Relaxed structures from a DFT study of S at the coincidence interface of Cu(111) with Al-terminated wurtzite AlN(0001)

They can include metastable forms and reference structures, such as a clean host or a free molecule. Learned potentials proposed many of the starting structures, and made any amorphous part.

A periodic cell (Al36Cu90N36S), relaxed in r2SCAN with the first 31 atoms held:
163
Lattice="8.849 2.1896 0 -6.3207 6.5687 0 0 0 24.834" pbc="T T T"
Al -0.415 1.695 21.163
Al 2.532 2.424 21.188
Al 5.483 3.158 21.188
Al -2.521 3.887 21.188
Al 0.422 4.62 21.188
Al 3.372 5.347 21.188
Al -4.635 6.074 21.163
Al -1.684 6.802 21.188
Al 1.267 7.54 21.163
N 2.532 8.752 21.696
N -2.098 2.185 21.773
N 0.848 2.913 21.769
N 1.684 5.836 21.773
N 4.638 6.561 21.769
N -3.369 7.286 21.773
N -0.419 8.024 21.769
N 3.796 3.643 21.854
N -1.261 5.103 21.875
Cu 6.308 2.039 23.657
Cu -1.423 2.164 23.677
Cu 3.806 2.225 23.672
Cu 1.15 2.269 23.657
Cu 2.563 4.343 23.672
Cu 5.019 4.361 23.672
Cu 1.365 6.432 23.677
Cu 3.929 6.621 23.657
Cu -3.725 6.712 23.677
Cu 2.532 8.752 23.653
Cu -0.07 4.348 23.751
Cu -2.51 4.449 23.751
Cu -1.202 6.512 23.751
Cu -0.021 1.445 0.853
Cu 5.038 1.436 0.898
Cu 2.499 1.481 0.881
Cu -1.275 3.612 0.935
Cu 3.794 3.635 0.901
Cu 6.307 3.59 0.881
Cu 1.268 3.655 0.897
Cu -5.045 5.844 0.857
Cu -2.54 5.844 0.937
Cu 0.025 5.825 0.937
Cu 2.578 5.833 0.881
Cu 5.074 5.814 0.899
Cu 1.276 7.994 0.856
Cu 1.259 0.705 2.945
Cu 7.586 2.892 2.946
Cu 2.527 7.274 2.946
Cu -2.535 2.884 2.971
Cu 0.003 2.891 2.963
Cu 2.525 2.896 2.96
Cu 5.051 2.891 2.961
Cu -3.797 5.08 2.967
Cu -1.266 5.079 2.982
Cu 1.273 5.085 2.97
Cu 3.793 5.082 2.962
Cu -2.538 7.279 2.97
Cu -0.006 7.279 2.964
Cu 1.26 2.149 5.015
Cu -1.274 2.157 5.018
Cu 3.791 2.152 5.019
Cu 6.317 2.158 5.015
Cu -2.537 4.343 5.04
Cu -0.006 4.341 5.035
Cu 2.522 4.341 5.02
Cu 5.048 4.344 5.022
Cu -3.796 6.529 5.019
Cu -1.27 6.529 5.034
Cu 1.252 6.532 5.018
Cu 3.783 6.53 5.016
Cu 2.522 8.719 5.007
Cu -0.031 1.409 7.059
Cu 2.529 1.394 7.053
Cu 5.069 1.402 7.079
Cu -1.279 3.606 7.112
Cu 1.239 3.607 7.072
Cu 3.796 3.618 7.056
Cu 6.297 3.61 7.083
Cu -5.06 5.796 7.072
Cu -2.531 5.793 7.113
Cu -0.005 5.779 7.113
Cu 2.516 5.806 7.07
Cu 5.043 5.795 7.097
Cu 1.252 7.982 7.066
Cu 1.243 0.651 9.122
S 2.552 2.812 9.061
Cu 7.569 2.878 9.109
Cu 2.51 7.235 9.107
Cu -2.554 2.868 9.174
Cu -0.035 2.879 9.165
Cu 5.058 2.874 9.161
Cu -3.799 5.047 9.165
Cu -1.273 5.056 9.213
Cu 1.246 5.073 9.186
Cu 3.782 5.066 9.162
Cu -2.522 7.225 9.195
Cu -0.021 7.254 9.15
Cu 2.514 8.707 11.126
Cu -1.25 2.139 11.211
Cu 1.269 2.119 11.243
Cu 6.329 2.159 11.196
Cu 1.241 6.541 11.213
Cu 3.754 6.513 11.206
Cu -2.541 4.319 11.335
Cu -0.005 4.339 11.339
Cu 5.063 4.343 11.301
Cu -3.821 6.478 11.257
Cu -1.279 6.532 11.323
Cu 3.808 2.129 11.368
Cu 2.51 4.344 11.366
Al 0.004 0 13.617
Al 2.964 0.759 13.609
Al 0.848 2.927 13.601
Al 3.794 3.648 13.592
Al -4.2 4.392 13.593
Al 6.73 4.386 13.596
Al -1.264 5.115 13.601
Al 1.7 5.824 13.602
Al -0.415 8.017 13.597
N -0.423 1.709 14.24
N 5.483 3.157 14.247
N -4.622 6.096 14.245
N 1.272 7.533 14.248
N 2.528 2.445 14.272
N -2.524 3.898 14.257
N 0.421 4.624 14.252
N 3.387 5.358 14.251
N -1.68 6.815 14.259
Al -0.419 1.706 16.151
Al 2.533 2.436 16.163
Al 5.482 3.163 16.15
Al -2.526 3.895 16.156
Al 0.424 4.62 16.155
Al 3.378 5.353 16.152
Al -4.626 6.085 16.154
Al -1.679 6.814 16.158
Al 1.269 7.538 16.154
N 0.005 0.001 16.756
N 2.958 0.732 16.772
N 5.904 1.461 16.768
N -2.106 2.191 16.766
N 0.846 2.92 16.771
N 3.8 3.651 16.769
N -4.21 4.38 16.769
N -1.26 5.109 16.769
N 1.691 5.833 16.767
Al -2.104 2.19 18.667
Al 0.848 2.918 18.671
Al 3.798 3.648 18.664
Al -4.21 4.374 18.669
Al -1.26 5.106 18.664
Al 1.688 5.833 18.668
Al -6.317 6.566 18.662
Al -3.364 7.295 18.671
Al -0.419 8.028 18.669
N -0.419 1.704 19.261
N 2.538 2.433 19.285
N 5.477 3.164 19.286
N -2.521 3.894 19.287
N 0.419 4.62 19.288
N 3.374 5.343 19.286
N -4.628 6.078 19.261
N -1.678 6.804 19.288
N 1.266 7.536 19.26

A periodic cell (Al36Cu90N36S), relaxed in r2SCAN with the first 31 atoms held:
163
Lattice="8.849 2.1896 0 -6.3207 6.5687 0 0 0 24.834" pbc="T T T"
Al -0.415 1.695 21.163
Al 2.532 2.424 21.188
Al 5.483 3.158 21.188
Al -2.521 3.887 21.188
Al 0.422 4.62 21.188
Al 3.372 5.347 21.188
Al -4.635 6.074 21.163
Al -1.684 6.802 21.188
Al 1.267 7.54 21.163
N 2.532 8.752 21.696
N -2.098 2.185 21.773
N 0.848 2.913 21.769
N 1.684 5.836 21.773
N 4.638 6.561 21.769
N -3.369 7.286 21.773
N -0.419 8.024 21.769
N 3.796 3.643 21.854
N -1.261 5.103 21.875
Cu 6.308 2.039 23.657
Cu -1.423 2.164 23.677
Cu 3.806 2.225 23.672
Cu 1.15 2.269 23.657
Cu 2.563 4.343 23.672
Cu 5.019 4.361 23.672
Cu 1.365 6.432 23.677
Cu 3.929 6.621 23.657
Cu -3.725 6.712 23.677
Cu 2.532 8.752 23.653
Cu -0.07 4.348 23.751
Cu -2.51 4.449 23.751
Cu -1.202 6.512 23.751
Cu 5.029 1.445 0.898
Cu -0.029 1.454 0.854
Cu 2.488 1.491 0.881
Cu -1.284 3.622 0.935
Cu 3.785 3.643 0.903
Cu 6.297 3.599 0.883
Cu 1.257 3.663 0.902
Cu 0.016 5.836 0.934
Cu 2.566 5.841 0.881
Cu 5.062 5.821 0.898
Cu -5.055 5.853 0.855
Cu -2.552 5.854 0.936
Cu 1.266 8.003 0.855
Cu 1.238 0.719 2.946
Cu 7.566 2.906 2.944
Cu 2.507 7.291 2.945
Cu -2.555 2.901 2.968
Cu -0.019 2.906 2.965
Cu 2.508 2.914 2.966
Cu 5.033 2.906 2.964
Cu -3.82 5.094 2.965
Cu -1.286 5.101 2.979
Cu 1.25 5.104 2.97
Cu 3.771 5.099 2.963
Cu -2.56 7.298 2.971
Cu -0.023 7.294 2.966
Cu -1.304 2.181 5.016
Cu 1.233 2.176 5.013
Cu 3.759 2.18 5.032
Cu 6.284 2.18 5.016
Cu -2.564 4.367 5.033
Cu -0.037 4.362 5.031
Cu 2.49 4.365 5.022
Cu 5.016 4.367 5.02
Cu -3.826 6.554 5.017
Cu -1.309 6.556 5.035
Cu 1.22 6.553 5.023
Cu 3.752 6.552 5.019
Cu 2.491 8.745 5.007
Cu 2.486 1.446 7.08
Cu 5.007 1.446 7.096
Cu -0.045 1.466 7.056
Cu -1.317 3.635 7.101
Cu 1.22 3.641 7.086
Cu 3.741 3.64 7.084
Cu 6.266 3.635 7.073
Cu -5.09 5.832 7.057
Cu -2.588 5.822 7.119
Cu -0.081 5.808 7.093
Cu 2.477 5.808 7.063
Cu 5.016 5.818 7.087
Cu 1.202 8.021 7.053
Cu 1.233 0.741 9.112
Cu -0.058 2.905 9.142
Cu 2.478 2.912 9.147
Cu 4.981 2.912 9.146
Cu 7.5 2.955 9.107
S 2.338 7.212 9.142
Cu -2.605 2.912 9.161
Cu 1.176 5.048 9.18
Cu -3.831 5.08 9.179
Cu -1.327 5.09 9.213
Cu 3.735 5.064 9.163
Cu -2.593 7.285 9.176
Cu -0.111 7.287 9.175
Cu 2.448 8.731 11.131
Cu 1.193 2.136 11.191
Cu -1.321 2.167 11.198
Cu 6.239 2.212 11.223
Cu -3.864 6.533 11.239
Cu 3.721 2.167 11.288
Cu -2.605 4.349 11.327
Cu -0.074 4.338 11.318
Cu 2.438 4.322 11.312
Cu 4.978 4.378 11.275
Cu 1.143 6.54 11.289
Cu 3.689 6.544 11.272
Cu -1.348 6.562 11.336
Al 2.99 0.74 13.602
Al 0.857 2.917 13.591
Al 3.816 3.635 13.584
Al -4.19 4.378 13.608
Al 6.739 4.371 13.595
Al -1.247 5.094 13.599
Al 1.72 5.814 13.606
Al -6.297 6.557 13.609
Al -0.39 7.999 13.613
N -0.412 1.696 14.235
N -4.604 6.086 14.245
N 2.545 2.43 14.254
N 5.498 3.14 14.251
N -2.512 3.884 14.255
N 0.439 4.612 14.254
N 3.403 5.338 14.256
N -1.658 6.796 14.259
N 1.295 7.523 14.258
Al -0.409 1.696 16.147
Al 2.545 2.426 16.153
Al 5.494 3.151 16.153
Al -2.515 3.885 16.157
Al 0.437 4.611 16.154
Al 3.389 5.341 16.156
Al -4.615 6.078 16.154
Al -1.666 6.802 16.16
Al 1.283 7.529 16.16
N -2.095 2.182 16.765
N 0.859 2.909 16.766
N 3.81 3.639 16.768
N -4.2 4.371 16.768
N -1.249 5.098 16.769
N 1.702 5.823 16.769
N -6.304 6.562 16.758
N -3.35 7.293 16.768
N -0.405 8.019 16.77
Al -2.098 2.185 18.667
Al 0.855 2.912 18.668
Al 3.803 3.641 18.663
Al -4.204 4.37 18.67
Al -1.254 5.1 18.665
Al 1.694 5.827 18.669
Al -6.31 6.562 18.663
Al -3.357 7.291 18.669
Al -0.413 8.022 18.671
N -0.413 1.7 19.26
N 2.544 2.428 19.285
N 5.483 3.159 19.285
N -2.516 3.889 19.286
N 0.425 4.614 19.287
N 3.38 5.338 19.285
N -4.622 6.074 19.261
N -1.673 6.799 19.287
N 1.271 7.532 19.26

A periodic cell (Al36Cu91N36S), relaxed in r2SCAN with the first 31 atoms held:
164
Lattice="8.849 2.1896 0 -6.3207 6.5687 0 0 0 24.834" pbc="T T T"
Al -0.415 1.695 21.163
Al 2.532 2.424 21.188
Al 5.483 3.158 21.188
Al -2.521 3.887 21.188
Al 0.422 4.62 21.188
Al 3.372 5.347 21.188
Al -4.635 6.074 21.163
Al -1.684 6.802 21.188
Al 1.267 7.54 21.163
N 2.532 8.752 21.696
N -2.098 2.185 21.773
N 0.848 2.913 21.769
N 1.684 5.836 21.773
N 4.638 6.561 21.769
N -3.369 7.286 21.773
N -0.419 8.024 21.769
N 3.796 3.643 21.854
N -1.261 5.103 21.875
Cu 6.308 2.039 23.657
Cu -1.423 2.164 23.677
Cu 3.806 2.225 23.672
Cu 1.15 2.269 23.657
Cu 2.563 4.343 23.672
Cu 5.019 4.361 23.672
Cu 1.365 6.432 23.677
Cu 3.929 6.621 23.657
Cu -3.725 6.712 23.677
Cu 2.532 8.752 23.653
Cu -0.07 4.348 23.751
Cu -2.51 4.449 23.751
Cu -1.202 6.512 23.751
Cu 0.003 1.441 0.844
Cu -5.02 5.839 0.841
Cu 1.301 7.993 0.842
Cu 5.061 1.434 0.884
Cu 2.519 1.481 0.866
Cu -1.251 3.607 0.921
Cu 3.816 3.631 0.889
Cu 6.33 3.584 0.87
Cu 1.289 3.652 0.885
Cu -2.518 5.841 0.921
Cu 0.048 5.824 0.921
Cu 2.598 5.829 0.866
Cu 5.098 5.806 0.884
Cu 1.305 0.691 2.916
Cu -2.488 2.873 2.945
Cu 0.046 2.881 2.94
Cu 2.568 2.889 2.933
Cu 5.098 2.882 2.934
Cu 7.631 2.886 2.925
Cu -3.752 5.064 2.937
Cu 1.311 5.079 2.946
Cu 3.835 5.072 2.933
Cu -2.495 7.27 2.936
Cu 0.045 7.277 2.933
Cu 2.573 7.267 2.913
Cu -1.221 5.074 2.951
Cu 1.326 2.132 4.968
Cu 3.852 2.138 4.969
Cu -1.206 2.152 4.996
Cu 6.385 2.158 4.985
Cu -2.462 4.328 4.995
Cu 0.054 4.324 5.001
Cu 2.578 4.325 4.98
Cu 5.11 4.331 4.976
Cu -6.26 6.522 4.965
Cu -3.727 6.512 4.972
Cu -1.196 6.529 4.973
Cu 1.32 6.527 4.977
Cu 3.844 6.517 4.969
Cu 0.068 1.398 7.016
Cu 2.615 1.383 7.009
Cu 5.14 1.409 7.017
Cu 1.331 3.552 7.031
Cu 3.862 3.569 7.001
Cu -4.977 5.772 7.008
Cu -2.41 5.788 7.024
Cu 0.082 5.769 7.032
Cu 2.593 5.768 7.014
Cu 5.131 5.781 7.012
Cu 1.345 7.976 7.023
Cu -1.196 3.591 7.109
Cu 6.376 3.617 7.05
Cu 1.378 0.668 9.025
Cu 7.625 2.874 9.047
Cu 3.881 4.979 8.995
Cu -3.631 5.083 8.998
Cu 0.072 7.232 9.034
Cu 0.079 2.812 9.128
Cu 2.636 2.813 9.068
Cu 5.13 2.842 9.095
Cu 1.367 4.959 9.051
Cu -2.411 7.243 9.089
Cu 2.634 7.203 9.063
Cu -2.488 2.889 9.178
Cu -1.122 5.048 9.178
Cu 4.311 6.28 10.931
Cu 0.085 0.148 10.983
Cu 1.122 6.325 11.001
Cu 6.421 2.043 11.141
Cu 2.718 4.24 11.139
Cu -3.668 6.495 11.117
Cu -1.175 2.123 11.212
Cu 1.437 2.128 11.191
Cu 3.914 2.076 11.276
Cu 5.244 4.149 11.298
Cu 0.151 4.187 11.286
Cu -2.257 4.294 11.314
Cu -1.231 6.491 11.309
S 2.772 7.105 12.093
Al 2.935 0.746 13.58
Al 5.844 1.476 13.608
Al 0.813 2.926 13.569
Al 3.759 3.648 13.58
Al 6.695 4.384 13.581
Al -1.289 5.12 13.588
Al 4.595 6.574 13.7
Al 1.66 5.878 13.8
Al 2.501 8.746 13.804
N 2.494 2.438 14.249
N -0.457 1.72 14.254
N 5.439 3.176 14.267
N -2.554 3.9 14.256
N 0.391 4.626 14.26
N 3.352 5.325 14.318
N -4.623 6.108 14.316
N -1.715 6.816 14.265
N 1.171 7.577 14.368
Al -0.445 1.719 16.171
Al 2.511 2.434 16.152
Al 5.451 3.168 16.164
Al -2.545 3.895 16.163
Al 0.396 4.617 16.171
Al 3.359 5.338 16.203
Al -4.633 6.093 16.206
Al -1.706 6.82 16.164
Al 1.216 7.557 16.239
N 2.942 0.744 16.793
N 5.855 1.473 16.81
N 8.835 2.202 16.775
N 0.828 2.923 16.776
N 3.771 3.64 16.792
N 6.718 4.384 16.777
N -1.284 5.113 16.775
N 1.663 5.835 16.781
N 4.622 6.566 16.785
Al 2.948 0.733 18.683
Al 5.877 1.464 18.694
Al 8.843 2.194 18.68
Al 0.838 2.92 18.677
Al 3.783 3.643 18.677
Al 6.731 4.382 18.677
Al -1.274 5.109 18.671
Al 1.673 5.832 18.684
Al 4.63 6.563 18.684
N -0.431 1.709 19.263
N 2.525 2.434 19.294
N 5.464 3.171 19.296
N -2.531 3.896 19.291
N 0.406 4.62 19.289
N 3.362 5.344 19.287
N -4.637 6.079 19.262
N -1.692 6.802 19.298
N 1.252 7.54 19.259

A slab (Al36Cu91N36S, net moment 1.9 μB), relaxed in r2SCAN with the first 31 atoms held:
164
Lattice="8.849 2.1896 0 -6.3207 6.5687 0 0 0 35.53" pbc="T T F"
Al -0.415 1.694 14.159
Al 2.531 2.423 14.184
Al 5.483 3.157 14.184
Al -2.521 3.886 14.184
Al 0.422 4.619 14.184
Al 3.371 5.346 14.184
Al -4.636 6.073 14.159
Al -1.685 6.801 14.184
Al 1.267 7.539 14.159
N 2.531 8.751 14.692
N -2.099 2.185 14.769
N 0.847 2.913 14.765
N 3.795 3.642 14.85
N 1.684 5.836 14.769
N 4.637 6.56 14.765
N -3.369 7.286 14.769
N -0.42 8.023 14.765
N -1.261 5.102 14.871
Cu 2.531 8.751 16.649
Cu 6.308 2.038 16.653
Cu -1.423 2.163 16.673
Cu 3.805 2.225 16.668
Cu 1.149 2.268 16.653
Cu -0.071 4.347 16.747
Cu 2.562 4.343 16.668
Cu -2.511 4.448 16.747
Cu 5.018 4.36 16.668
Cu 1.365 6.431 16.673
Cu -1.203 6.511 16.747
Cu 3.928 6.621 16.653
Cu -3.726 6.712 16.673
S -2.942 5.599 4.837
Al 3.841 3.647 6.496
Al 1.698 5.858 6.51
Al -2.093 2.175 6.614
Al -4.126 4.447 6.587
Al -1.388 5.112 6.564
Al -3.36 7.173 6.559
Al 0.011 0.048 6.68
Al 0.806 2.846 6.664
Al 5.904 1.469 7.005
N 2.551 2.386 7.098
N 0.382 4.617 7.069
N 3.405 5.374 7.111
N 1.293 7.541 7.242
N 5.477 3.183 7.291
N -2.52 3.844 7.303
N -4.666 6.08 7.306
N -1.676 6.807 7.298
N -0.449 1.698 7.354
Al 2.543 2.415 9.091
Al 0.412 4.619 9.083
Al 3.385 5.352 9.077
Al -0.43 1.699 9.236
Al 5.476 3.192 9.206
Al -2.526 3.872 9.18
Al -4.64 6.075 9.191
Al -1.698 6.789 9.202
Al 1.3 7.531 9.196
N 0.867 2.931 9.71
N 3.773 3.651 9.718
N 1.693 5.809 9.701
N -0.414 8.026 9.725
N 2.948 0.735 9.758
N 6.738 4.378 9.813
N -1.25 5.091 9.752
N 4.63 6.551 9.755
N 2.532 8.751 9.792
Al 3.784 3.647 11.647
Al 1.69 5.818 11.647
Al -2.107 2.19 11.704
Al 0.859 2.924 11.653
Al -1.255 5.096 11.666
Al 4.634 6.554 11.671
Al -3.369 7.297 11.676
Al -0.42 8.023 11.672
Al 2.534 8.75 11.695
N -0.409 1.709 12.238
N -4.623 6.071 12.243
N 1.262 7.522 12.229
N 2.537 2.432 12.261
N 5.466 3.157 12.257
N -2.524 3.898 12.273
N 0.424 4.615 12.26
N 3.368 5.337 12.26
N -1.679 6.8 12.254
Cu 5.04 1.443 18.731
Cu -0.019 1.451 18.685
Cu 2.5 1.49 18.713
Cu 3.796 3.641 18.737
Cu 6.308 3.594 18.712
Cu 1.271 3.663 18.731
Cu 2.581 5.839 18.713
Cu 5.078 5.817 18.73
Cu -5.041 5.851 18.685
Cu 1.279 7.999 18.685
Cu -1.272 3.617 18.765
Cu 0.029 5.832 18.766
Cu -2.539 5.852 18.766
Cu 1.263 0.716 20.782
Cu -2.528 2.893 20.805
Cu 0.007 2.902 20.798
Cu 2.529 2.909 20.802
Cu 5.057 2.903 20.802
Cu 7.589 2.901 20.781
Cu -3.794 5.093 20.798
Cu -1.261 5.095 20.81
Cu 1.278 5.099 20.806
Cu 3.799 5.095 20.802
Cu -2.534 7.293 20.806
Cu 0.003 7.29 20.798
Cu 2.534 7.288 20.781
Cu 2.527 8.741 22.849
Cu -1.264 2.169 22.857
Cu 1.265 2.169 22.858
Cu 3.791 2.173 22.867
Cu 6.32 2.174 22.858
Cu -2.53 4.359 22.863
Cu 0.002 4.36 22.863
Cu 2.53 4.361 22.867
Cu 5.054 4.36 22.867
Cu -3.796 6.551 22.857
Cu -1.266 6.552 22.863
Cu 1.265 6.553 22.857
Cu 3.789 6.551 22.858
Cu -0.004 1.443 24.921
Cu 2.524 1.443 24.926
Cu 5.054 1.444 24.926
Cu -1.268 3.632 24.924
Cu 1.261 3.632 24.926
Cu 3.789 3.633 24.932
Cu 6.318 3.634 24.926
Cu -5.062 5.823 24.921
Cu -2.533 5.823 24.924
Cu -0.003 5.823 24.923
Cu 2.524 5.823 24.926
Cu 5.052 5.824 24.927
Cu 1.261 8.013 24.921
Cu 1.257 0.707 26.982
Cu -2.535 2.897 26.982
Cu -0.006 2.897 26.981
Cu 2.522 2.897 26.984
Cu 5.051 2.897 26.984
Cu 7.579 2.897 26.981
Cu -3.8 5.087 26.982
Cu -1.271 5.087 26.98
Cu 1.257 5.087 26.982
Cu 3.785 5.087 26.984
Cu -2.535 7.277 26.982
Cu -0.006 7.277 26.981
Cu 2.521 7.276 26.981
Cu -1.27 2.166 29.023
Cu 1.258 2.165 29.025
Cu 3.787 2.166 29.025
Cu 6.316 2.166 29.024
Cu -2.534 4.356 29.022
Cu -0.007 4.355 29.022
Cu 2.522 4.355 29.025
Cu 5.051 4.356 29.024
Cu -3.798 6.545 29.024
Cu -1.27 6.545 29.023
Cu 1.258 6.545 29.023
Cu 3.786 6.545 29.025
Cu 2.523 8.734 29.024

A slab (Al36Cu91N36S), relaxed in r2SCAN with the first 31 atoms held:
164
Lattice="8.849 2.1896 0 -6.3207 6.5687 0 0 0 35.53" pbc="T T F"
Al -0.415 1.694 14.159
Al 2.531 2.423 14.184
Al 5.483 3.157 14.184
Al -2.521 3.886 14.184
Al 0.422 4.619 14.184
Al 3.371 5.346 14.184
Al -4.636 6.073 14.159
Al -1.685 6.801 14.184
Al 1.267 7.539 14.159
N 2.531 8.751 14.692
N -2.099 2.185 14.769
N 0.847 2.913 14.765
N 3.795 3.642 14.85
N 1.684 5.836 14.769
N 4.637 6.56 14.765
N -3.369 7.286 14.769
N -0.42 8.023 14.765
N -1.261 5.102 14.871
Cu 2.531 8.751 16.649
Cu 6.308 2.038 16.653
Cu -1.423 2.163 16.673
Cu 3.805 2.225 16.668
Cu 1.149 2.268 16.653
Cu -0.071 4.347 16.747
Cu 2.562 4.343 16.668
Cu -2.511 4.448 16.747
Cu 5.018 4.36 16.668
Cu 1.365 6.431 16.673
Cu -1.203 6.511 16.747
Cu 3.928 6.621 16.653
Cu -3.726 6.712 16.673
S 1.218 1.22 4.843
Al 5.852 1.483 6.478
Al -1.32 5.105 6.476
Al 0.108 0.074 6.584
Al 2.851 0.75 6.571
Al 0.892 2.789 6.577
Al 3.829 3.616 6.564
Al -4.168 4.378 6.567
Al 1.706 5.828 6.898
Al 6.736 4.376 7.012
N 0.413 4.562 7.087
N -1.724 6.818 7.145
N 1.286 7.587 7.09
N 3.415 5.334 7.22
N -0.423 1.7 7.325
N 2.566 2.455 7.295
N 5.479 3.136 7.299
N -2.515 3.905 7.3
N -4.619 6.033 7.301
Al 0.399 4.583 9.1
Al -1.697 6.811 9.085
Al 1.262 7.577 9.108
Al -0.398 1.692 9.225
Al 2.545 2.431 9.169
Al 5.459 3.135 9.204
Al -2.534 3.916 9.205
Al 3.409 5.335 9.155
Al -4.623 6.064 9.178
N 1.677 5.833 9.635
N 6.738 4.375 9.75
N -1.249 5.121 9.733
N -0.421 8.002 9.736
N 0.856 2.926 9.765
N 3.793 3.648 9.787
N 4.634 6.556 9.792
N -3.359 7.292 9.761
N 2.532 8.74 9.762
Al 1.681 5.831 11.63
Al 0.853 2.92 11.679
Al 3.792 3.643 11.681
Al 6.742 4.376 11.678
Al -1.256 5.112 11.654
Al 4.635 6.559 11.691
Al -3.36 7.29 11.67
Al -0.422 8.012 11.662
Al 2.532 8.744 11.677
N -0.418 1.701 12.234
N -4.627 6.076 12.247
N 1.263 7.523 12.229
N 2.537 2.425 12.271
N 5.479 3.154 12.261
N -2.516 3.894 12.263
N 0.423 4.624 12.255
N 3.358 5.343 12.259
N -1.679 6.799 12.271
Cu -0.021 1.45 18.686
Cu 5.04 1.441 18.731
Cu 2.499 1.488 18.714
Cu 3.795 3.639 18.737
Cu 6.306 3.592 18.712
Cu 1.269 3.661 18.731
Cu -5.042 5.849 18.685
Cu 2.58 5.838 18.713
Cu 5.076 5.816 18.73
Cu 1.278 7.998 18.686
Cu -1.273 3.616 18.765
Cu 0.028 5.831 18.766
Cu -2.54 5.85 18.766
Cu 1.261 0.714 20.782
Cu -2.53 2.891 20.805
Cu 0.005 2.9 20.799
Cu 2.527 2.907 20.803
Cu 5.055 2.901 20.802
Cu 7.587 2.898 20.781
Cu -3.796 5.09 20.799
Cu -1.263 5.092 20.81
Cu 1.276 5.097 20.806
Cu 3.797 5.093 20.802
Cu -2.536 7.29 20.806
Cu 0.001 7.288 20.798
Cu 2.532 7.286 20.781
Cu 2.524 8.738 22.849
Cu -1.266 2.166 22.857
Cu 1.262 2.167 22.858
Cu 3.788 2.17 22.867
Cu 6.318 2.171 22.858
Cu -2.533 4.357 22.863
Cu -0.001 4.357 22.863
Cu 2.527 4.358 22.867
Cu 5.052 4.357 22.867
Cu -3.799 6.548 22.857
Cu -1.268 6.549 22.863
Cu 3.787 6.548 22.858
Cu 1.262 6.55 22.857
Cu -0.007 1.44 24.921
Cu 2.521 1.44 24.926
Cu 5.051 1.441 24.926
Cu -1.271 3.63 24.924
Cu 1.258 3.629 24.926
Cu 3.786 3.63 24.932
Cu 6.315 3.631 24.926
Cu -5.065 5.82 24.921
Cu -2.536 5.82 24.924
Cu -0.006 5.82 24.923
Cu 2.521 5.82 24.926
Cu 5.048 5.821 24.927
Cu 1.258 8.01 24.921
Cu 1.254 0.704 26.982
Cu -2.538 2.894 26.982
Cu -0.01 2.894 26.981
Cu 2.518 2.893 26.984
Cu 5.048 2.894 26.984
Cu 7.576 2.894 26.982
Cu -3.804 5.084 26.982
Cu -1.275 5.084 26.98
Cu 1.253 5.083 26.982
Cu 3.782 5.084 26.984
Cu -2.538 7.274 26.982
Cu -0.01 7.274 26.981
Cu 2.517 7.273 26.981
Cu -1.274 2.163 29.023
Cu 1.254 2.162 29.025
Cu 3.783 2.163 29.025
Cu 6.312 2.163 29.024
Cu -2.538 4.353 29.023
Cu -0.011 4.352 29.023
Cu 2.518 4.352 29.025
Cu 5.047 4.353 29.025
Cu -3.802 6.542 29.024
Cu -1.274 6.542 29.023
Cu 1.254 6.542 29.023
Cu 3.782 6.542 29.025
Cu 2.519 8.731 29.024
